Relaxed structures from a DFT study of CH2CH adsorbed on Si-terminated tetragonal MoSi2(112)

They can include metastable forms and reference structures, such as a clean host or a free molecule. Learned potentials proposed many of the starting structures, and made any amorphous part.

A slab (C2H3Mo24Si60), relaxed in rev-vdW-DF2 with the first 48 atoms held:
89
Lattice="12.8556 0 0 -3.222 9.6417 0 0 0 25" pbc="T T F"
Si 3.178 3.18 6
Si 9.606 3.18 6
Si -0.039 6.394 6
Si 6.389 6.394 6
Si 3.172 9.608 6
Si 9.6 9.608 6
Si 5.609 2.397 6.673
Si 12.036 2.397 6.673
Si 2.392 5.611 6.673
Si 8.82 5.611 6.673
Si -0.825 8.825 6.673
Si 5.603 8.825 6.673
Mo 1.581 1.583 7.321
Mo 8.009 1.583 7.321
Mo 4.793 4.797 7.321
Mo 11.22 4.797 7.321
Mo 1.576 8.011 7.321
Mo 8.004 8.011 7.321
Si 3.982 0.769 7.968
Si 10.41 0.769 7.968
Si 0.765 3.983 7.968
Si 7.193 3.983 7.968
Si 3.977 7.197 7.968
Si 10.404 7.197 7.968
Si 3.196 3.199 8.641
Si 9.624 3.199 8.641
Si -0.02 6.413 8.641
Si 6.407 6.413 8.641
Si 3.191 9.627 8.641
Si 9.619 9.627 8.641
Mo 5.597 2.385 9.289
Mo 12.024 2.385 9.289
Mo 2.38 5.599 9.289
Mo 8.808 5.599 9.289
Mo -0.836 8.813 9.289
Mo 5.591 8.813 9.289
Si 1.57 1.571 9.937
Si 7.997 1.571 9.937
Si 4.781 4.785 9.937
Si 11.209 4.785 9.937
Si 1.564 7.999 9.937
Si 7.992 7.999 9.937
Si 4 0.787 10.609
Si 10.428 0.787 10.609
Si 0.784 4.001 10.609
Si 7.212 4.001 10.609
Si 3.995 7.215 10.609
Si 10.423 7.215 10.609
Mo 3.189 3.194 11.269
Mo 9.618 3.194 11.279
Mo -0.023 6.398 11.252
Mo 6.412 6.398 11.306
Mo 3.179 9.622 11.252
Mo 9.607 9.621 11.266
Si 5.614 2.399 11.837
Si -0.819 8.829 11.841
Si 12.035 2.393 11.856
Si 2.396 5.606 11.855
Si 8.797 5.621 11.927
Si 5.613 8.827 11.856
Si -1.597 4.792 12.646
Si 1.588 1.581 12.72
Si 7.991 1.593 12.683
Si 4.785 4.805 12.719
Si 1.558 8.006 12.714
Si 8.019 8.005 12.76
Mo -2.386 7.231 13.148
Mo 3.988 7.247 13.15
Mo 4.016 0.797 13.171
Mo 10.445 0.811 13.167
Mo 0.804 4.025 13.18
Mo 7.234 4 13.213
Si 3.149 9.636 13.838
Si 9.621 3.122 13.867
Si 3.175 3.229 13.867
Si -0.045 6.4 13.851
Si 6.286 6.574 13.903
Si 9.626 9.586 13.859
Si -0.655 2.325 14.341
Si 5.549 2.499 14.298
Si -0.774 8.851 14.318
Si 9.32 5.394 14.44
Si 2.331 5.795 14.352
Si 5.472 9.066 14.352
C 6.925 5.35 15.127
H 6.077 4.976 15.723
C 8.196 5.565 15.946
H 8.259 6.527 16.479
H 8.347 4.742 16.662

A slab (C2H3Mo24Si60), relaxed in rev-vdW-DF2 with the first 48 atoms held:
89
Lattice="12.8556 0 0 -3.222 9.6417 0 0 0 25" pbc="T T F"
Si 3.178 3.18 6
Si 9.606 3.18 6
Si -0.039 6.394 6
Si 6.389 6.394 6
Si 3.172 9.608 6
Si 9.6 9.608 6
Si 5.609 2.397 6.673
Si 12.036 2.397 6.673
Si 2.392 5.611 6.673
Si 8.82 5.611 6.673
Si -0.825 8.825 6.673
Si 5.603 8.825 6.673
Mo 1.581 1.583 7.321
Mo 8.009 1.583 7.321
Mo 4.793 4.797 7.321
Mo 11.22 4.797 7.321
Mo 1.576 8.011 7.321
Mo 8.004 8.011 7.321
Si 3.982 0.769 7.968
Si 10.41 0.769 7.968
Si 0.765 3.983 7.968
Si 7.193 3.983 7.968
Si 3.977 7.197 7.968
Si 10.404 7.197 7.968
Si 3.196 3.199 8.641
Si 9.624 3.199 8.641
Si -0.02 6.413 8.641
Si 6.407 6.413 8.641
Si 3.191 9.627 8.641
Si 9.619 9.627 8.641
Mo 5.597 2.385 9.289
Mo 12.024 2.385 9.289
Mo 2.38 5.599 9.289
Mo 8.808 5.599 9.289
Mo -0.836 8.813 9.289
Mo 5.591 8.813 9.289
Si 1.57 1.571 9.937
Si 7.997 1.571 9.937
Si 4.781 4.785 9.937
Si 11.209 4.785 9.937
Si 1.564 7.999 9.937
Si 7.992 7.999 9.937
Si 4 0.787 10.609
Si 10.428 0.787 10.609
Si 0.784 4.001 10.609
Si 7.212 4.001 10.609
Si 3.995 7.215 10.609
Si 10.423 7.215 10.609
Mo 3.198 3.187 11.255
Mo 9.617 3.189 11.263
Mo -0.032 6.41 11.259
Mo 6.402 6.404 11.261
Mo 3.182 9.617 11.262
Mo 9.612 9.619 11.263
Si 5.605 2.405 11.847
Si 2.397 5.616 11.843
Si 8.82 5.618 11.846
Si -0.829 8.835 11.845
Si 5.6 8.832 11.847
Si 12.042 2.4 11.864
Si 8.019 1.569 12.726
Si 4.801 4.784 12.734
Si 11.24 4.774 12.741
Si 1.582 7.996 12.724
Si 8.017 7.996 12.725
Si 1.579 1.583 12.76
Mo 0.806 4.013 13.143
Mo 4.02 0.805 13.168
Mo 10.447 0.804 13.164
Mo 7.238 4.02 13.167
Mo -2.41 7.239 13.174
Mo 4.018 7.234 13.173
Si 9.662 3.127 13.861
Si 3.212 3.151 13.857
Si -0.001 6.349 13.86
Si 6.432 6.356 13.858
Si 3.21 9.57 13.861
Si 9.615 9.6 13.851
Si 5.831 2.292 14.314
Si 2.55 5.528 14.304
Si 9.061 5.489 14.311
Si -0.625 8.732 14.312
Si 5.843 8.721 14.313
Si -0.6 2.31 14.482
C -0.678 2.346 16.355
H 0.565 4.049 16.637
H 11.574 1.573 16.848
C -0.042 3.262 17.099
H -0.1 3.266 18.191

A slab (C2H3Mo24Si60), relaxed in rev-vdW-DF2 with the first 48 atoms held:
89
Lattice="12.8556 0 0 -3.222 9.6417 0 0 0 25" pbc="T T F"
Si 3.178 3.18 6
Si 9.606 3.18 6
Si -0.039 6.394 6
Si 6.389 6.394 6
Si 3.172 9.608 6
Si 9.6 9.608 6
Si 5.609 2.397 6.673
Si 12.036 2.397 6.673
Si 2.392 5.611 6.673
Si 8.82 5.611 6.673
Si -0.825 8.825 6.673
Si 5.603 8.825 6.673
Mo 1.581 1.583 7.321
Mo 8.009 1.583 7.321
Mo 4.793 4.797 7.321
Mo 11.22 4.797 7.321
Mo 1.576 8.011 7.321
Mo 8.004 8.011 7.321
Si 3.982 0.769 7.968
Si 10.41 0.769 7.968
Si 0.765 3.983 7.968
Si 7.193 3.983 7.968
Si 3.977 7.197 7.968
Si 10.404 7.197 7.968
Si 3.196 3.199 8.641
Si 9.624 3.199 8.641
Si -0.02 6.413 8.641
Si 6.407 6.413 8.641
Si 3.191 9.627 8.641
Si 9.619 9.627 8.641
Mo 5.597 2.385 9.289
Mo 12.024 2.385 9.289
Mo 2.38 5.599 9.289
Mo 8.808 5.599 9.289
Mo -0.836 8.813 9.289
Mo 5.591 8.813 9.289
Si 1.57 1.571 9.937
Si 7.997 1.571 9.937
Si 4.781 4.785 9.937
Si 11.209 4.785 9.937
Si 1.564 7.999 9.937
Si 7.992 7.999 9.937
Si 4 0.787 10.609
Si 10.428 0.787 10.609
Si 0.784 4.001 10.609
Si 7.212 4.001 10.609
Si 3.995 7.215 10.609
Si 10.423 7.215 10.609
Mo 6.405 6.417 11.238
Mo 3.195 3.213 11.306
Mo 9.612 3.19 11.27
Mo -0.03 6.401 11.279
Mo 3.185 9.604 11.264
Mo 9.626 9.636 11.315
Si 5.659 2.331 11.85
Si 12.038 2.381 11.85
Si 8.806 5.605 11.865
Si 2.326 5.657 11.86
Si -0.817 8.815 11.887
Si 5.604 8.813 11.857
Si 1.593 1.608 12.497
Si 4.866 4.884 12.492
Si 11.193 4.822 12.704
Si 7.978 8.009 12.733
Si 7.974 1.578 12.767
Si 1.583 7.979 12.796
Mo 3.996 0.799 13.14
Mo 10.418 7.217 13.138
Mo 10.459 0.796 13.187
Mo 0.779 3.981 13.188
Mo 7.188 4.035 13.162
Mo 4.02 7.204 13.171
Si 9.47 3.232 13.872
Si -0.026 6.365 13.903
Si 6.36 6.442 13.857
Si 3.074 9.627 13.907
Si 9.562 9.544 13.952
Si 4.958 2.993 14.092
Si 2.989 4.947 14.117
Si 11.773 2.728 14.273
Si 8.71 5.861 14.342
Si 5.462 9.056 14.318
Si -0.738 8.815 14.376
Si 2.486 2.444 14.536
C 1.236 0.166 15.449
C 1.717 1.5 16.032
H -2.463 9.159 16.207
H 0.893 2.097 16.458
H 2.457 1.317 16.83

A slab (C2H3Mo24Si60), relaxed in rev-vdW-DF2 with the first 48 atoms held:
89
Lattice="12.8556 0 0 -3.222 9.6417 0 0 0 25" pbc="T T F"
Si 3.178 3.18 6
Si 9.606 3.18 6
Si -0.039 6.394 6
Si 6.389 6.394 6
Si 3.172 9.608 6
Si 9.6 9.608 6
Si 5.609 2.397 6.673
Si 12.036 2.397 6.673
Si 2.392 5.611 6.673
Si 8.82 5.611 6.673
Si -0.825 8.825 6.673
Si 5.603 8.825 6.673
Mo 1.581 1.583 7.321
Mo 8.009 1.583 7.321
Mo 4.793 4.797 7.321
Mo 11.22 4.797 7.321
Mo 1.576 8.011 7.321
Mo 8.004 8.011 7.321
Si 3.982 0.769 7.968
Si 10.41 0.769 7.968
Si 0.765 3.983 7.968
Si 7.193 3.983 7.968
Si 3.977 7.197 7.968
Si 10.404 7.197 7.968
Si 3.196 3.199 8.641
Si 9.624 3.199 8.641
Si -0.02 6.413 8.641
Si 6.407 6.413 8.641
Si 3.191 9.627 8.641
Si 9.619 9.627 8.641
Mo 5.597 2.385 9.289
Mo 12.024 2.385 9.289
Mo 2.38 5.599 9.289
Mo 8.808 5.599 9.289
Mo -0.836 8.813 9.289
Mo 5.591 8.813 9.289
Si 1.57 1.571 9.937
Si 7.997 1.571 9.937
Si 4.781 4.785 9.937
Si 11.209 4.785 9.937
Si 1.564 7.999 9.937
Si 7.992 7.999 9.937
Si 4 0.787 10.609
Si 10.428 0.787 10.609
Si 0.784 4.001 10.609
Si 7.212 4.001 10.609
Si 3.995 7.215 10.609
Si 10.423 7.215 10.609
Mo 3.189 3.189 11.261
Mo 9.626 3.187 11.255
Mo -0.025 6.404 11.261
Mo 6.397 6.41 11.259
Mo 3.184 9.619 11.261
Mo 9.61 9.617 11.263
Si 12.032 2.405 11.847
Si 2.393 5.617 11.846
Si 8.826 5.615 11.844
Si -0.828 8.832 11.847
Si 5.599 8.835 11.845
Si 5.615 2.399 11.862
Si 1.591 1.568 12.728
Si 4.812 4.774 12.74
Si 11.229 4.785 12.735
Si 1.589 7.995 12.724
Si 8.009 7.996 12.724
Si 8.003 1.583 12.767
Mo 7.233 4.012 13.144
Mo 4.02 0.804 13.164
Mo 10.447 0.805 13.169
Mo 0.811 4.019 13.167
Mo -2.411 7.235 13.174
Mo 4.018 7.238 13.174
Si 3.189 9.597 13.848
Si 3.236 3.131 13.854
Si 9.642 3.154 13.855
Si 6.427 6.349 13.861
Si 0.004 6.355 13.858
Si 9.637 9.57 13.861
Si -0.6 2.294 14.316
Si 2.634 5.489 14.312
Si 8.97 5.533 14.307
Si -0.583 8.72 14.312
Si 5.804 8.731 14.312
Si 5.821 2.3 14.48
C 5.798 2.356 16.359
H 3.826 1.623 16.686
H 6.708 2.738 16.84
C 4.755 2.003 17.123
H 4.786 2.076 18.214

A slab (C2H3Mo24Si60), relaxed in rev-vdW-DF2 with the first 48 atoms held:
89
Lattice="12.8556 0 0 -3.222 9.6417 0 0 0 25" pbc="T T F"
Si 3.178 3.18 6
Si 9.606 3.18 6
Si -0.039 6.394 6
Si 6.389 6.394 6
Si 3.172 9.608 6
Si 9.6 9.608 6
Si 5.609 2.397 6.673
Si 12.036 2.397 6.673
Si 2.392 5.611 6.673
Si 8.82 5.611 6.673
Si -0.825 8.825 6.673
Si 5.603 8.825 6.673
Mo 1.581 1.583 7.321
Mo 8.009 1.583 7.321
Mo 4.793 4.797 7.321
Mo 11.22 4.797 7.321
Mo 1.576 8.011 7.321
Mo 8.004 8.011 7.321
Si 3.982 0.769 7.968
Si 10.41 0.769 7.968
Si 0.765 3.983 7.968
Si 7.193 3.983 7.968
Si 3.977 7.197 7.968
Si 10.404 7.197 7.968
Si 3.196 3.199 8.641
Si 9.624 3.199 8.641
Si -0.02 6.413 8.641
Si 6.407 6.413 8.641
Si 3.191 9.627 8.641
Si 9.619 9.627 8.641
Mo 5.597 2.385 9.289
Mo 12.024 2.385 9.289
Mo 2.38 5.599 9.289
Mo 8.808 5.599 9.289
Mo -0.836 8.813 9.289
Mo 5.591 8.813 9.289
Si 1.57 1.571 9.937
Si 7.997 1.571 9.937
Si 4.781 4.785 9.937
Si 11.209 4.785 9.937
Si 1.564 7.999 9.937
Si 7.992 7.999 9.937
Si 4 0.787 10.609
Si 10.428 0.787 10.609
Si 0.784 4.001 10.609
Si 7.212 4.001 10.609
Si 3.995 7.215 10.609
Si 10.423 7.215 10.609
Mo 3.185 3.196 11.259
Mo 9.618 3.19 11.261
Mo -0.027 6.405 11.263
Mo 6.399 6.403 11.262
Mo 3.192 9.614 11.255
Mo 9.612 9.617 11.263
Si 5.614 2.402 11.843
Si 12.037 2.404 11.846
Si 2.388 5.62 11.845
Si 8.816 5.618 11.847
Si 5.599 8.833 11.847
Si -0.819 8.828 11.864
Si 1.601 1.56 12.741
Si 8.018 1.57 12.734
Si 4.799 4.782 12.725
Si 11.233 4.782 12.726
Si 8.013 7.996 12.727
Si 1.574 8.011 12.759
Mo 4.023 0.799 13.143
Mo 10.455 0.806 13.167
Mo 0.807 4.024 13.175
Mo 7.234 4.021 13.173
Mo -2.414 7.232 13.165
Mo 4.014 7.232 13.168
Si 3.216 3.135 13.861
Si 9.648 3.142 13.858
Si -0.024 6.386 13.851
Si 6.427 6.357 13.861
Si 3.207 9.579 13.857
Si 9.656 9.555 13.859
Si -0.579 2.276 14.311
Si 5.765 2.315 14.304
Si 2.59 5.52 14.312
Si 9.058 5.507 14.312
Si 5.822 8.722 14.315
Si -0.603 8.735 14.482
C -0.691 8.776 16.354
H 3.728 0.868 16.634
H -1.28 7.992 16.848
C 3.14 0.069 17.097
H 3.074 0.079 18.189
